Relaxed surfaces of SrBeGe (P63/mmc)

Miller indices refer to the conventional cell with roughly a = 4.1 Å, c = 9.0 Å. A slab's termination, or an adsorbate's site, needn't be the most stable one. Unless it was free, the lattice is the bulk crystal's, which may come from another functional.

A (10-12) slab (10 Be, 10 Ge and 10 Sr atoms), relaxed in r2SCAN:
30
Lattice="4.0841 0 0 0 11.5632 0 0 0 27.5241" pbc="T T F"
Ge 0 6.871 7.89
Sr 2.042 9.225 7.92
Be 2.042 0.851 8.014
Sr 0 3.724 8.224
Ge 0 0.346 8.502
Be 2.042 6.119 8.63
Be 0 10.422 10.443
Ge 2.042 4.585 10.505
Sr 2.042 1.436 11.033
Sr 0 7.22 10.954
Ge 2.042 9.787 11.372
Be 0 3.918 11.453
Be 2.042 8.339 13.238
Ge 0 2.537 13.352
Sr 2.042 5.072 13.762
Sr 0 10.854 13.762
Ge 0 7.607 14.172
Be 2.042 1.805 14.287
Be 0 6.226 16.071
Ge 2.042 0.357 16.152
Sr 2.042 8.708 16.491
Sr 0 2.924 16.57
Ge 2.042 5.559 17.019
Be 0 11.285 17.081
Be 2.042 4.025 18.894
Ge 0 9.798 19.022
Sr 0 6.42 19.3
Be 2.042 9.293 19.51
Sr 2.042 0.919 19.604
Ge 0 3.273 19.634

A (10-10) slab (8 Be, 8 Ge and 8 Sr atoms), relaxed in r2SCAN:
24
Lattice="4.0841 0 0 0 9.147 0 0 0 30.7266" pbc="T T F"
Be 2.042 2.287 8.111
Ge 0 2.287 8.823
Sr 2.042 4.72 10.019
Sr 2.042 9.001 10.019
Be 0 2.287 11.196
Ge 0 6.86 11.276
Ge 2.042 2.287 12.344
Be 2.042 6.86 12.471
Sr 0 0.004 13.583
Sr 0 4.57 13.583
Be 2.042 2.287 14.723
Ge 2.042 6.86 14.814
Ge 0 2.287 15.913
Be 0 6.86 16.004
Sr 2.042 4.577 17.144
Sr 2.042 9.143 17.144
Be 0 2.287 18.255
Ge 0 6.86 18.383
Ge 2.042 2.287 19.45
Be 2.042 6.86 19.53
Sr 0 0.146 20.708
Sr 0 4.427 20.708
Ge 2.042 6.86 21.903
Be 0 6.86 22.615

A (0001) slab (8 Be, 8 Ge and 8 Sr atoms), relaxed in r2SCAN:
24
Lattice="4.0841 0 0 0 7.0738 0 0 0 33.6941" pbc="T T F"
Sr 0 6.967 8.066
Ge 2.042 1.225 9.874
Be 0 2.416 9.877
Be 2.042 5.811 10.043
Ge 0 4.699 10.127
Sr 0 0.021 12.278
Sr 2.042 3.511 12.269
Be 0 4.718 14.548
Be 2.042 1.174 14.564
Ge 0 2.355 14.573
Ge 2.042 5.899 14.56
Sr 2.042 3.539 16.837
Sr 0 7.071 16.858
Ge 2.042 1.182 19.121
Be 0 2.363 19.13
Ge 0 4.711 19.134
Be 2.042 5.892 19.146
Sr 0 0.026 21.425
Sr 2.042 3.516 21.416
Ge 2.042 5.912 23.567
Be 0 4.8 23.652
Be 2.042 1.121 23.817
Ge 0 2.312 23.82
Sr 2.042 3.644 25.628

A (10-13) slab (20 Be, 20 Ge and 20 Sr atoms), relaxed in r2SCAN:
60
Lattice="8.1681 0 0 2.042 14.0091 0 0 0 26.9468" pbc="T T F"
Sr 8.17 0.186 7.751
Be 4.085 2.503 8.135
Be 8.169 3.164 8.175
Ge 1.995 2.444 8.612
Ge 6.175 2.441 8.61
Sr 2.031 5.823 8.947
Sr 6.133 5.809 8.95
Ge 6.128 8.942 9.249
Ge 2.037 9.002 9.233
Be 4.081 8.077 9.801
Be 8.169 8.088 9.821
Sr 4.126 11.266 9.895
Sr 8.124 11.272 9.895
Be 2.073 0.573 10.149
Be 6.096 0.574 10.15
Ge 2.042 13.669 10.819
Ge 6.126 13.778 10.953
Sr 4.083 2.986 11.258
Sr 8.169 2.982 11.268
Ge 4.081 6.168 11.332
Ge 8.171 6.175 11.354
Be 2.042 5.309 12.138
Be 6.126 5.317 12.139
Sr 2.043 8.64 12.336
Sr 6.126 8.653 12.342
Be 2.042 11.889 12.393
Be 6.126 11.942 12.445
Ge 4.082 11.067 13.219
Ge 8.169 11.067 13.225
Sr 2.042 0.307 13.473
Sr 6.126 0.307 13.473
Ge 2.044 3.557 13.728
Ge 6.125 3.556 13.722
Be 8.168 2.681 14.502
Be 4.084 2.735 14.554
Sr 4.084 5.984 14.611
Sr 8.168 5.971 14.605
Be 4.084 9.315 14.809
Be 8.169 9.307 14.808
Ge 6.123 8.449 15.593
Ge 2.045 8.455 15.615
Sr 2.043 11.638 15.689
Sr 6.125 11.642 15.679
Ge 8.168 0.846 15.994
Ge 4.084 0.955 16.128
Be 2.011 0.042 16.798
Be 6.156 0.04 16.797
Sr 2 3.357 17.052
Sr 6.17 3.351 17.052
Be 2.045 6.547 17.146
Be 6.125 6.536 17.125
Ge 4.089 5.622 17.714
Ge 8.167 5.682 17.698
Sr 4.095 8.801 18
Sr 8.161 8.815 17.997
Ge 4.131 12.18 18.335
Ge 8.119 12.183 18.337
Be 6.125 11.46 18.771
Be 2.041 12.121 18.811
Sr 4.082 0.428 19.196

A (10-13) slab (10 Be, 10 Ge and 10 Sr atoms), relaxed in r2SCAN with the first 10 atoms held:
30
Lattice="4.0841 0 0 2.042 14.0091 0 0 0 26.7544" pbc="T T F"
Ge 4.084 6.265 11.356
Be 2.042 5.372 12.126
Sr 2.042 8.651 12.319
Be 2.042 11.93 12.511
Ge 4.084 11.037 13.281
Sr 2.042 0.307 13.473
Ge 2.042 3.586 13.666
Be 4.084 2.693 14.436
Sr 4.084 5.972 14.628
Be 4.084 9.251 14.821
Sr 4.084 0.064 7.743
Be 4.084 3.142 8.17
Ge 2.042 2.398 8.497
Sr 2.042 5.782 8.889
Ge 2.042 8.958 9.199
Be 4.084 8.11 9.762
Sr 4.084 11.258 9.97
Be 2.042 0.512 10.142
Ge 2.042 13.715 10.924
Sr 4.084 3 11.208
Ge 2.042 8.42 15.595
Sr 2.042 11.668 15.743
Ge 4.084 0.954 15.975
Be 2.042 0.049 16.799
Sr 2.042 3.285 17.091
Be 2.042 6.541 17.177
Ge 4.084 5.734 17.723
Sr 4.084 8.895 18.009
Ge 4.084 12.18 18.198
Be 2.042 12.288 18.799

A (20-23) slab (14 Be, 14 Ge and 14 Sr atoms), relaxed in r2SCAN with the first 15 atoms held:
42
Lattice="4.0841 0 0 2.042 21.1485 0 0 0 26.3633" pbc="T T F"
Ge 4.084 15.03 11.524
Sr 2.042 17.599 11.652
Ge 4.084 20.169 11.779
Be 2.042 9.299 12.289
Sr 4.084 11.869 12.417
Be 2.042 14.438 12.544
Ge 4.084 3.568 13.054
Sr 2.042 6.138 13.182
Ge 4.084 8.708 13.309
Be 4.084 18.986 13.819
Sr 4.084 0.407 13.947
Be 2.042 2.977 14.074
Ge 2.042 13.255 14.584
Sr 4.084 15.825 14.711
Ge 2.042 18.395 14.839
Be 2.042 1.299 8.049
Sr 4.084 3.966 8.006
Sr 4.084 19.258 8.4
Ge 4.084 0.754 8.642
Ge 2.042 16.879 8.631
Sr 2.042 13.795 9.362
Be 4.084 16.252 9.449
Be 4.084 10.945 9.505
Ge 2.042 5.298 10.002
Sr 4.084 7.828 10.04
Ge 2.042 10.478 10.112
Be 2.042 20.675 10.757
Sr 2.042 2.168 10.966
Be 4.084 4.718 11.042
Be 4.084 7.43 15.332
Sr 2.042 9.947 15.558
Be 4.084 12.726 15.644
Ge 2.042 1.805 16.234
Ge 2.042 6.795 16.171
Sr 4.084 4.506 16.485
Be 4.084 1.361 16.815
Be 2.042 17.236 16.919
Sr 4.084 19.684 16.977
Ge 4.084 11.62 17.71
Ge 4.084 16.646 17.725
Sr 2.042 14.274 17.961
Be 2.042 11.236 18.321

A (11-23) slab (28 Be, 28 Ge and 28 Sr atoms), relaxed in r2SCAN:
84
Lattice="11.5632 0 0 -4.3274 13.4695 0 0 0 27.2767" pbc="T T F"
Sr 3.737 1.02 7.763
Ge -1.261 5.826 8.175
Ge -3.119 12.678 8.178
Sr 7.139 6.061 8.484
Be -2.039 7.759 8.505
Sr 5.08 12.869 8.497
Be 0.274 1.096 8.568
Ge 1.877 12.992 8.952
Sr 1.293 4.361 9.129
Ge 4.077 6.221 9.052
Sr -0.796 10.793 9.17
Be 4.359 4.135 9.349
Be 2.235 10.917 9.393
Be 9.655 4.397 9.787
Ge 8.267 8.948 9.843
Be 7.578 11.185 9.789
Ge 10.455 2.19 9.858
Sr 7.241 2.331 10.23
Sr 5.058 9.043 10.184
Ge 3.969 2.405 10.628
Be 2.546 6.977 10.644
Be 4.713 0.149 10.661
Ge 1.88 9.221 10.699
Sr -0.667 7.191 11.102
Sr 1.499 0.431 11.198
Be 9.766 0.657 11.513
Ge 8.236 5.154 11.497
Be 7.572 7.405 11.507
Ge 6.095 11.883 11.458
Sr 5.096 5.39 12.03
Sr 2.968 12.127 12.054
Be 2.508 3.305 12.295
Ge 1.793 5.504 12.297
Be 0.4 10.029 12.337
Ge -0.325 12.228 12.331
Sr -0.712 3.504 12.76
Sr -2.85 10.222 12.792
Ge 8.309 1.467 13.216
Be 7.565 3.705 13.201
Ge 6.155 8.214 13.223
Be 5.434 10.426 13.2
Sr 5.072 1.63 13.638
Sr 2.908 8.364 13.638
Ge 1.835 1.792 14.061
Be 0.383 6.303 14.077
Ge -0.339 8.514 14.054
Be -1.748 13.024 14.076
Sr 8.667 6.507 14.485
Sr 6.528 13.224 14.516
Ge 6.142 4.501 14.946
Be 5.417 6.7 14.939
Ge 4.024 11.225 14.98
Be 3.308 13.424 14.982
Sr 2.849 4.602 15.223
Sr 0.721 11.338 15.247
Be 0.378 2.602 15.764
Ge -0.278 4.846 15.819
Be -1.756 9.323 15.769
Ge -2.419 11.575 15.78
Sr 8.645 2.828 16.079
Sr 6.483 9.537 16.175
Ge 6.175 0.854 16.649
Be 5.431 3.11 16.616
Ge 3.937 7.507 16.577
Be 3.271 9.752 16.633
Sr 2.903 0.928 17.047
Sr 0.759 7.686 17.093
Ge -0.311 1.069 17.418
Ge -2.451 7.781 17.434
Be -1.761 5.543 17.487
Be -3.839 12.331 17.49
Be 3.582 5.812 17.883
Be 1.457 12.593 17.927
Sr 6.613 5.935 18.107
Sr 4.523 12.368 18.148
Ge 1.739 10.507 18.225
Ge 3.939 3.737 18.325
Be 9.87 2.163 18.708
Sr 0.737 3.86 18.779
Be 7.856 8.969 18.771
Sr -1.322 10.668 18.792
Ge 8.936 4.051 19.099
Ge 7.078 10.903 19.102
Sr 6.407 2.239 19.513

A (11-23) slab (14 Be, 14 Ge and 14 Sr atoms), relaxed in r2SCAN with the first 15 atoms held:
42
Lattice="7.0738 0 0 3.5369 11.009 0 0 0 26.8525" pbc="T T F"
Sr 3.537 0.391 11.518
Be 5.895 8.364 11.942
Ge 8.253 8.364 11.942
Sr 7.074 5.327 12.366
Be 1.179 2.291 12.79
Ge 5.895 2.291 12.79
Sr 3.537 10.264 13.214
Be 2.358 7.227 13.638
Ge 4.716 7.227 13.638
Sr 3.537 4.191 14.063
Ge 2.358 1.155 14.487
Be 4.716 1.155 14.487
Sr 7.074 9.127 14.911
Be 5.895 6.091 15.335
Ge 8.253 6.091 15.335
Ge 2.394 5.504 7.801
Sr 3.601 2.555 8.025
Be 4.487 5.367 8.077
Ge 8.246 10.701 8.589
Sr 7.193 7.502 8.658
Be 6.162 10.341 8.956
Be 8.293 4.463 9.374
Ge 5.947 4.511 9.452
Sr 7.065 1.473 9.733
Be 9.375 9.497 10.23
Ge 4.654 9.499 10.285
Sr 3.511 6.521 10.672
Ge 2.361 3.36 11.101
Be 4.696 3.406 11.081
Sr 7.094 3.036 15.655
Be 1.242 0.063 16.177
Ge 5.967 0.04 16.254
Sr 3.563 7.962 16.62
Ge 4.637 4.975 17.045
Be 2.296 4.959 17.055
Sr 3.524 2.015 17.519
Be 8.053 10.115 17.627
Ge 5.927 9.866 17.908
Be 6.12 3.994 18.32
Sr 7.036 6.824 18.334
Ge 8.203 3.683 18.684
Sr 7.265 0.708 19.111

A (0001) slab (4 Be, 4 Ge and 4 Sr atoms), relaxed in r2SCAN with the first 6 atoms held:
12
Lattice="4.0841 0 0 -2.042 3.5369 0 0 0 31.4073" pbc="T T F"
Ge 2.042 1.179 12.274
Be 0 2.358 12.274
Sr 0 0 14.56
Be 2.042 1.179 16.847
Ge 0 2.358 16.847
Sr 0 0 19.134
Be 2.042 1.179 7.575
Ge 0 2.358 7.709
Sr 0 0 9.903
Ge 2.042 1.179 21.452
Be 0 2.358 21.463
Sr 0 0 23.593

A (10-11) slab (20 Be, 20 Ge and 20 Sr atoms), relaxed in r2SCAN:
60
Lattice="4.0841 0 0 0 19.6141 0 0 0 31.8944" pbc="T T F"
Sr 0 4.253 7.87
Be 0 11.208 8.27
Be 2.042 1.677 8.367
Ge 2.042 10.923 8.93
Ge 0 1.23 9.046
Sr 0 8.313 9.238
Sr 2.042 18.232 9.249
Ge 2.042 5.838 9.657
Ge 0 15.944 9.879
Be 2.042 15.448 10.737
Be 0 5.462 10.786
Sr 0 12.914 10.841
Sr 2.042 2.969 11.132
Be 2.042 10.164 11.16
Be 0 0.354 11.325
Ge 0 9.781 12.252
Ge 2.042 0.025 12.409
Sr 2.042 7.242 12.627
Sr 0 17.088 12.732
Ge 2.042 14.453 12.939
Ge 0 4.689 12.986
Be 0 14.038 13.986
Be 2.042 4.265 14.092
Sr 2.042 11.476 14.183
Sr 0 1.721 14.372
Be 0 8.952 14.487
Be 2.042 18.8 14.62
Ge 2.042 8.535 15.611
Ge 0 18.372 15.723
Sr 0 5.98 15.947
Sr 2.042 15.787 15.947
Ge 0 13.203 16.171
Ge 2.042 3.426 16.283
Be 2.042 12.775 17.275
Be 0 3.009 17.407
Sr 0 10.24 17.522
Sr 2.042 0.485 17.712
Be 2.042 7.696 17.803
Be 0 17.536 17.909
Ge 0 7.271 18.908
Ge 2.042 17.121 18.955
Sr 0 14.487 19.162
Sr 2.042 4.718 19.267
Ge 2.042 11.935 19.486
Ge 0 2.18 19.643
Be 0 11.606 20.569
Be 2.042 1.796 20.735
Sr 2.042 8.991 20.763
Be 0 6.499 21.109
Sr 0 18.661 21.053
Be 2.042 16.126 21.157
Ge 0 15.631 22.015
Ge 2.042 6.123 22.237
Sr 2.042 13.342 22.645
Sr 0 3.648 22.656
Ge 0 10.731 22.849
Ge 2.042 1.037 22.964
Be 2.042 10.284 23.527
Be 0 0.753 23.624
Sr 0 7.708 24.024

A (11-22) slab (12 Be, 12 Ge and 12 Sr atoms), relaxed in r2SCAN:
36
Lattice="7.0738 0 0 0 10.0174 0 0 0 26.5877" pbc="T T F"
Sr 6.911 0.028 7.726
Ge 4.717 1.944 8.626
Ge 5.966 7.237 8.676
Be 2.63 1.815 9.004
Be 0.954 6.951 9.122
Sr 6.968 4.134 9.309
Sr 3.553 9.006 9.49
Ge 1.109 1.224 10.455
Be 5.816 1.167 10.501
Ge 2.447 6.266 10.543
Be 4.806 6.279 10.496
Sr 3.574 3.421 11.407
Sr 7.049 8.399 11.54
Be 2.376 0.402 12.317
Ge 5.957 5.389 12.327
Ge 4.681 0.405 12.369
Be 1.205 5.443 12.354
Sr 0.016 2.528 13.258
Sr 3.553 7.503 13.33
Be 4.742 4.588 14.234
Ge 1.144 9.625 14.218
Ge 2.42 4.642 14.261
Be 5.913 9.629 14.27
Sr 3.512 1.632 15.047
Sr 0.037 6.61 15.18
Ge 5.984 3.764 16.045
Be 1.269 3.752 16.091
Ge 4.646 8.807 16.133
Be 2.279 8.863 16.087
Sr 0.016 1.025 17.097
Sr 3.431 5.897 17.279
Be 4.491 3.08 17.466
Be 6.167 8.216 17.584
Ge 2.429 2.794 17.912
Ge 1.18 8.087 17.962
Sr 3.374 10.002 18.861
